Relaxed structures from a DFT study of Na on Ga's site in GaN (P63mc)

They can include metastable forms and reference structures, such as a clean host or a free molecule. Learned potentials proposed many of the starting structures, and made any amorphous part.

A periodic cell (Ga77N78Na, charge -2), relaxed in HSE06:
156
Lattice="11.1438 -2.7574 5.1846 -1.592 -8.2721 10.3692 6.3679 -5.5148 -10.3692" pbc="T T T"
N 7.963 -6.443 -8.415
Ga 6.365 -7.341 -7.787
N 6.361 -7.35 -5.828
N 9.535 -7.361 -5.825
N 12.679 -7.353 -5.824
N 4.747 -4.615 -5.789
Ga 6.373 -9.187 -5.193
Ga 4.769 -6.441 -5.175
Ga 7.953 -6.439 -5.179
Ga 11.12 -6.435 -5.187
N 6.386 -9.186 -3.256
N 9.556 -9.191 -3.232
N 12.734 -9.193 -3.235
N 15.912 -9.198 -3.232
N 4.775 -6.447 -3.221
N 7.959 -6.439 -3.224
N 11.135 -6.435 -3.23
N 3.18 -3.68 -3.223
N 6.365 -3.68 -3.248
Ga 4.779 -10.089 -2.576
Ga 7.956 -10.115 -2.593
Ga 11.146 -10.112 -2.595
Ga 14.331 -10.11 -2.6
Ga 6.369 -7.365 -2.579
Ga 9.549 -7.355 -2.589
Ga 12.736 -7.351 -2.598
Ga 15.929 -7.348 -2.585
Ga 4.779 -4.601 -2.6
Ga 7.955 -4.594 -2.606
N 6.585 -12.992 -0.722
N 4.779 -9.864 -0.72
N 7.969 -10.11 -0.64
N 11.151 -10.107 -0.639
N 14.324 -10.114 -0.644
N 9.559 -7.352 -0.635
N 12.731 -7.353 -0.639
N 3.153 -7.31 -0.633
N 6.402 -7.314 -0.632
N 4.788 -4.607 -0.642
N 7.969 -4.583 -0.65
N 11.148 -4.599 -0.65
N 3.209 -1.886 -0.634
Na 4.778 -11.951 -0.022
Ga 7.971 -11.972 -0.013
Ga 11.168 -11.948 0.004
Ga 14.333 -11.95 -0.006
Ga 3.199 -9.178 -0.014
Ga 6.358 -9.179 -0.011
Ga 9.549 -9.196 -0.002
Ga 12.739 -9.19 -0.001
Ga 4.78 -6.447 -0.011
Ga 7.973 -6.416 0.001
Ga 11.146 -6.433 0.001
Ga 14.323 -6.435 0.008
Ga 3.195 -3.697 -0.003
Ga 6.372 -3.678 -0.005
Ga 1.614 -0.916 -0.014
N 9.548 -14.708 1.948
N 14.315 -11.943 1.929
N 9.554 -3.693 1.926
N 7.967 -11.952 1.956
N 11.148 -11.946 1.957
N 3.18 -9.186 1.954
N 6.371 -9.188 1.957
N 9.551 -9.193 1.955
N 12.734 -9.19 1.953
N 1.585 -6.431 1.956
N 4.777 -6.437 1.951
N 7.963 -6.432 1.955
N 11.143 -6.438 1.954
N 3.188 -3.685 1.953
N 6.371 -3.677 1.952
N 4.773 -11.951 2.197
Ga 6.355 -12.863 2.599
Ga 9.55 -12.868 2.587
Ga 12.743 -12.873 2.592
Ga 4.774 -10.127 2.6
Ga 7.951 -10.118 2.584
Ga 11.143 -10.111 2.591
Ga 14.325 -10.12 2.604
Ga 3.183 -7.358 2.584
Ga 6.37 -7.36 2.587
Ga 9.55 -7.354 2.591
Ga 12.734 -7.353 2.596
Ga 1.591 -4.592 2.586
Ga 4.781 -4.6 2.59
Ga 7.968 -4.592 2.6
Ga 11.143 -4.589 2.59
Ga 3.179 -1.839 2.585
Ga 6.37 -1.834 2.595
N 14.113 -15.746 4.461
N 9.551 -12.867 4.547
N 12.732 -12.866 4.545
N 1.594 -10.113 4.541
N 7.956 -10.112 4.547
N 11.136 -10.111 4.546
N 3.181 -7.351 4.539
N 6.361 -7.365 4.546
N 9.55 -7.36 4.546
N 12.725 -7.346 4.549
N 1.594 -4.593 4.534
N 4.771 -4.602 4.544
N 7.934 -4.642 4.548
N 11.141 -4.598 4.543
N 6.391 -12.884 4.581
N 4.769 -10.086 4.581
Ga 4.771 -11.953 5.135
Ga 12.725 -14.728 5.169
Ga 7.962 -11.951 5.188
Ga 11.15 -11.955 5.179
Ga 3.178 -9.187 5.192
Ga 6.362 -9.196 5.19
Ga 9.546 -9.196 5.18
Ga 12.721 -9.179 5.186
Ga 7.95 -6.452 5.183
Ga 1.594 -6.43 5.176
Ga 4.773 -6.439 5.18
Ga 11.137 -6.421 5.181
Ga 3.183 -3.68 5.182
Ga 6.37 -3.676 5.173
Ga 9.528 -3.67 5.169
N 12.724 -14.709 7.138
N 7.964 -11.944 7.144
N 11.144 -11.949 7.136
N 3.175 -9.188 7.147
N 6.37 -9.193 7.145
N 9.552 -9.192 7.135
N 1.608 -6.425 7.112
N 4.778 -6.435 7.133
N 7.96 -6.442 7.139
N 11.141 -6.433 7.137
Ga 9.554 -12.87 7.771
Ga 12.745 -12.875 7.766
Ga 1.583 -10.109 7.79
Ga 4.77 -10.118 7.765
Ga 7.963 -10.108 7.781
Ga 11.142 -10.112 7.777
Ga 0.021 -7.365 7.792
Ga 6.367 -7.354 7.774
Ga 9.554 -7.354 7.776
Ga 3.179 -7.348 7.787
N 4.78 -10.116 9.72
N 7.968 -10.105 9.729
N 11.143 -10.11 9.727
N 3.242 -7.351 9.734
N 6.383 -7.353 9.72
N 9.559 -7.355 9.726
Ga 11.147 -11.954 10.361
Ga 7.967 -11.946 10.36
Ga 3.183 -9.191 10.358
Ga 6.366 -9.19 10.359
Ga 9.556 -9.189 10.393
N 11.142 -11.967 12.297
N 6.352 -9.183 12.295
N 9.554 -9.192 12.336
Ga 7.941 -10.12 12.975
